Trigonal RaIrPtO6 from first principles

The starting structure is a guess, made by putting other elements into another crystal's structure, with its cell estimated from like compounds, by learned potentials and a fit to DFT's volumes.

r2SCAN: meta-GGA DFT (VASP), gave the structure
HSE06: hybrid DFT (VASP), at the r2SCAN geometry
PBEsol: plane-wave DFT (VASP), relaxed for itself
mBEEF: meta-GGA DFT (VASP), at the r2SCAN geometry

Computing times, on virtual CPUs of a shared Intel Xeon server
Method | k-points | One run
r2SCAN (VASP) | 7×7×6 | 2.7 min on 6 CPUs
PBEsol (VASP) | 7×7×6 | 2.1 min on 4 CPUs
mBEEF (VASP) | 7×7×6 | 13 min on 2 CPUs
HSE06 (VASP) | 6×6×6 | 25 min on 16 CPUs
One run is the wall time to compute the 9-atom cell from scratch, at fixed geometry with those k-points, plus any analysis of its bands, orbitals and charges, which differs between methods. HSE06 (VASP) takes its exact exchange from every second k-point along each axis.

Spin-orbit coupling is left out of the properties listed below, though the crystal holds Ir, Pt and Ra. mBEEF is a meta-GGA that was fitted to molecules, solids and adsorption together. mBEEF typically makes a semiconductor's gap 0.5 eV too narrow. The density of states is a broadened average over interpolated bands, and can be 20% or more from the value at the Fermi level itself. The spins were started parallel, and another order may lie lower.

data_RaIrPtO6
_symmetry_space_group_name_H-M 'P312'
_symmetry_Int_Tables_number 149
_cell_length_a 5.301
_cell_length_b 5.301
_cell_length_c 5.917
_cell_angle_alpha 90
_cell_angle_beta 90
_cell_angle_gamma 120
loop_
_atom_site_label
_atom_site_fract_x
_atom_site_fract_y
_atom_site_fract_z
O1 0.6293 0.0075 0.319
Ir1 0.6667 0.3333 0.5
Pt1 0.3333 0.6667 0.5
Ra1 0 0 0

Property | r2SCAN | HSE06 | PBEsol | mBEEF
Band gap (eV) | 0.03 | 0.99 | 0.00 | 0.00
Formation energy (eV/atom) | −1.281 | n/a | n/a | n/a
Spin moment per atom (μB) | 0.33 | 0.33 | 0.11 | 0.32
Volume per atom (Å³) | 16.00 | n/a | n/a | n/a
Density of states within 0.4 eV of E_F (states/eV per atom) | n/a | n/a | 0.63 | 0.33

The r2SCAN gap is so narrow that the bands may be crossed or inverted.